Relaxed structures from a DFT study of gaseous Ru(CO)(NH3); name: ammine(carbonyl)ruthenium

They can include metastable forms and fragments. An ion may have rearranged or come apart. Learned potentials proposed many of the starting structures.

The neutral form of Ru(CO)(NH3) (1 C, 3 H, 1 N, 1 O and 1 Ru atoms, triplet), relaxed in ωB97X-D3(BJ):
7
pbc="F F F"
Ru -0.311 -0.387 0.565
C -1.101 -1.316 1.925
O -1.606 -1.904 2.786
N 0.636 0.759 -1.11
H 0.083 0.705 -1.96
H 1.561 0.402 -1.329
H 0.739 1.741 -0.878

The cation of Ru(CO)(NH3) (1 C, 3 H, 1 N, 1 O and 1 Ru atoms, charge +1, quartet), relaxed in ωB97X-D3(BJ):
7
pbc="F F F"
Ru -0.299 -0.354 0.534
C -1.133 -1.329 2.011
O -1.614 -1.89 2.86
N 0.636 0.745 -1.127
H 0.138 0.628 -2.008
H 1.594 0.451 -1.307
H 0.679 1.749 -0.962

The anion of Ru(CO)(NH3) (1 C, 3 H, 1 N, 1 O and 1 Ru atoms, charge -1, doublet), relaxed in ωB97X-D3(BJ):
7
pbc="F F F"
Ru -0.329 -0.363 0.532
C -1.097 -1.253 1.873
O -1.598 -1.842 2.765
N 0.65 0.74 -1.106
H 0.085 1.556 -1.327
H 0.71 0.132 -1.919
H 1.58 1.029 -0.818
